Relaxed point defects in Bi4O4Se3 (Amm2)

Each is one defect in a periodic cell, named by the atoms that it adds and removes. Nearby atoms may have rearranged, and its site needn't be the most stable one. Unless it was free, the lattice is the bulk crystal's, which may come from another functional.

O in place of one Se atom (Bi20O21Se14), loosely relaxed in r2SCAN:
55
Lattice="-8.3791 -1.9613 6.6411 -8.3791 -1.9613 -6.6411 8.3791 -7.8453 0" pbc="T T T"
Bi -4.244 -5.85 -6.406
O -4.089 -3.934 -5.199
O -4.151 -7.855 -5.107
Bi -1.965 -7.841 -4.171
Bi -10.093 -3.699 -3.995
Bi -6.672 -3.693 -4.032
O -8.377 -2.424 -3.529
Se 0.117 -6.048 -2.631
Se -8.475 -5.814 -2.616
Se -3.301 -1.997 -2.067
Se -5.092 -9.816 -2.035
Se -5.411 -5.89 -1.866
Se -2.963 -5.945 -1.938
Se -5.833 -1.934 -1.82
Se -2.511 -9.817 -1.736
Bi -8.392 -7.873 0.008
Bi 0.001 -3.985 -0.019
Bi -0.002 -0.003 -0.001
Bi -0.017 -7.844 0.078
Bi -8.37 -3.931 0.083
Bi -4.168 -7.843 0.174
Bi 4.191 -7.847 0.227
Bi -12.555 -3.968 0.199
Bi -4.176 -3.895 0.227
O -0.009 -2.071 1.047
O -8.378 -9.795 1.149
O -6.352 -7.858 1.114
O 6.315 -7.835 1.137
O -2.043 -4.058 1.05
O 2.019 -4.068 1.087
O -14.706 -3.918 1.12
O 0.015 -9.802 1.231
O -10.4 -7.884 1.175
O -2.013 -7.825 1.202
O 2.009 -7.808 1.181
O -0.011 -5.953 1.205
O -8.392 -5.86 1.16
O -10.384 -3.951 1.173
O -6.388 -3.961 1.221
O -4.314 -1.948 1.417
O -4.18 -9.817 1.492
O -4.218 -5.883 1.523
Bi -6.38 -9.776 2.474
Bi -2.032 -9.843 2.516
Bi -10.407 -5.922 2.494
Bi -6.381 -5.915 2.493
Bi -2.015 -5.814 2.46
Bi 2.011 -5.819 2.494
Bi -6.344 -1.93 2.483
Se -8.741 -3.929 4.157
Se 0.428 -7.868 4.268
Se -5.128 -7.864 4.549
Se -3.204 -3.953 4.638
Se -2.679 -7.891 4.764
Se -5.661 -3.958 4.782

O in place of one Se atom (Bi20O21Se14, charge +2), loosely relaxed in r2SCAN:
55
Lattice="-8.3791 -1.9613 6.6411 -8.3791 -1.9613 -6.6411 8.3791 -7.8453 0" pbc="T T T"
Bi -4.121 -5.895 -6.345
O -4.14 -7.859 -5.122
O -4.11 -3.888 -5.137
Bi -1.847 -7.84 -4.104
Bi -10.198 -3.902 -4.092
Bi -6.27 -3.729 -4.123
Bi 2.075 -7.991 -4.039
Bi -6.436 -7.604 -3.994
O -5.23 -1.938 -2.891
Se -8.397 -5.928 -2.726
Se -8.285 -1.982 -2.714
Se 0.007 -5.865 -2.621
Se -3.517 -1.914 -2.292
Se -5.348 -9.776 -1.989
Se -2.911 -9.808 -1.903
Se 2.945 -5.973 -1.9
Se -11.405 -5.92 -1.914
Se -5.396 -5.837 -1.939
Se -2.958 -5.85 -1.941
Bi -0.484 -7.649 -0.255
Bi -8.302 -3.962 0.006
Bi -16.668 -3.909 -0.018
Bi 0.081 -3.864 0.029
Bi -8.344 -7.893 0.055
Bi 4.376 -7.777 0.231
Bi -12.438 -3.882 0.202
Bi -4.25 -7.833 0.277
Bi -4.142 -3.892 0.329
O 1.172 -8.858 0.736
O -0.013 -9.749 0.997
O 6.372 -7.894 1.091
O -0.026 -5.918 1.063
O -14.661 -3.91 1.082
O -1.999 -3.899 1.115
O 0.056 -1.91 1.142
O -8.346 -9.821 1.159
O -10.357 -7.861 1.188
O -6.339 -7.812 1.194
O -2.162 -7.775 1.246
O -8.353 -5.88 1.155
O -10.278 -3.856 1.152
O -6.383 -3.918 1.217
O 2.072 -3.891 1.191
O -4.169 -9.795 1.528
O -4.258 -5.803 1.519
O -4.216 -2.023 1.641
Bi -6.401 -5.901 2.49
Bi -1.857 -5.858 2.535
Bi -10.288 -5.836 2.53
Bi -2.017 -9.811 2.637
Bi -6.254 -2.075 2.699
Se 0.026 -7.775 3.95
Se -8.571 -3.889 4.11
Se -5.455 -3.926 4.737
Se -2.974 -7.959 4.854

O in place of one Se atom (Bi20O21Se14, charge -2), loosely relaxed in r2SCAN:
55
Lattice="-8.3791 -1.9613 6.6411 -8.3791 -1.9613 -6.6411 8.3791 -7.8453 0" pbc="T T T"
Bi -4.157 -5.868 -6.44
Bi -8.317 -2.022 -6.33
O -4.162 -7.919 -5.153
O -4.067 -4.001 -5.246
Bi -1.982 -7.908 -4.187
Bi -10.113 -3.8 -4.064
O -8.422 -2.238 -4.052
Bi -6.58 -3.506 -3.794
Se -8.3 -5.599 -2.576
Se -3.699 -1.997 -2.566
Se 0.296 -6.077 -2.538
Se -5.27 -9.834 -2.028
Se -5.302 -5.832 -1.969
Se -11.364 -5.869 -1.918
Se -2.864 -5.931 -1.924
Se -2.191 -9.832 -1.527
Se -6.646 -2.008 -1.377
Bi -0.103 -7.962 0.002
Bi 0.006 -4.043 -0.037
Bi -8.435 -3.799 -0.018
Bi -4.112 -7.895 0.143
Bi -8.435 -7.831 0.099
Bi 4.127 -7.915 0.18
Bi -12.512 -3.955 0.156
Bi -4.272 -3.857 0.161
O 2.062 -4.195 0.909
O -6.341 -7.924 1.135
O 6.183 -7.892 1.139
O -2.099 -3.977 1.072
O -14.591 -3.87 1.12
O 0.03 -2.217 1.081
O -8.381 -9.736 1.215
O -10.418 -7.97 1.232
O -2.128 -7.758 1.243
O 2.002 -7.772 1.17
O -8.366 -5.921 1.209
O -10.46 -3.957 1.239
O -6.368 -3.974 1.203
O -0.045 -9.779 1.325
O -0.07 -5.9 1.259
O -4.202 -5.804 1.426
O -4.316 -1.962 1.432
O -4.148 -9.745 1.452
Bi -2.114 -5.808 2.364
Bi 1.995 -5.837 2.378
Bi -6.284 -9.725 2.502
Bi -6.518 -5.831 2.503
Bi -6.409 -1.993 2.477
Bi -2.121 -9.988 2.637
Bi -10.495 -5.788 2.607
Se -8.442 -3.983 4.036
Se 0.643 -7.872 4.379
Se -4.992 -7.886 4.498
Se -5.454 -3.925 4.713
Se -2.548 -7.954 4.847

O in place of one Se atom (Bi20O21Se14, charge -1, atomic moments summing to 0.7 μB), relaxed in r2SCAN:
55
Lattice="-8.3791 -1.9613 6.6411 -8.3791 -1.9613 -6.6411 8.3791 -7.8453 0" pbc="T T T"
Bi -4.204 -5.851 -6.41
Bi -8.375 -2.006 -6.345
O -4.082 -3.95 -5.204
O -4.166 -7.841 -5.129
Bi -2.01 -7.878 -4.157
Bi -10.17 -3.762 -4.029
O -8.427 -2.249 -4.044
Bi -6.67 -3.64 -3.946
Se 0.255 -6.068 -2.562
Se -8.384 -5.65 -2.584
Se -3.347 -1.973 -2.166
Se -5.231 -9.836 -2.054
Se -11.494 -5.888 -1.992
Se -2.902 -5.956 -1.916
Se -5.345 -5.852 -1.941
Se -2.205 -9.849 -1.598
Se -6.434 -2.014 -1.54
Bi -0.046 -7.917 0.031
Bi -0.021 -4.038 -0.039
Bi -8.392 -3.846 0.018
Bi -4.118 -7.91 0.148
Bi -8.423 -7.834 0.071
Bi -4.25 -3.861 0.142
Bi 4.143 -7.896 0.162
Bi -12.519 -3.941 0.161
O 2.033 -4.12 0.991
O -2.101 -4.014 1.049
O -6.355 -7.902 1.115
O -14.607 -3.892 1.126
O -0.008 -2.208 1.072
O -8.395 -9.725 1.208
O -10.416 -7.904 1.234
O 6.166 -7.861 1.156
O -2.079 -7.802 1.227
O 2.006 -7.785 1.183
O -8.389 -5.884 1.189
O -0.053 -5.937 1.234
O -10.433 -3.961 1.242
O -6.375 -3.973 1.205
O -0.018 -9.785 1.292
O -4.305 -1.96 1.405
O -4.15 -9.798 1.483
O -4.222 -5.875 1.459
Bi -2.108 -5.814 2.372
Bi 2.005 -5.823 2.418
Bi -6.369 -9.748 2.496
Bi -10.422 -5.875 2.518
Bi -6.428 -5.88 2.474
Bi -6.359 -1.971 2.472
Bi -2.065 -9.9 2.553
Se -8.568 -3.949 4.093
Se 0.669 -7.865 4.399
Se -4.983 -7.871 4.479
Se -5.58 -3.957 4.734
Se -2.541 -7.898 4.843
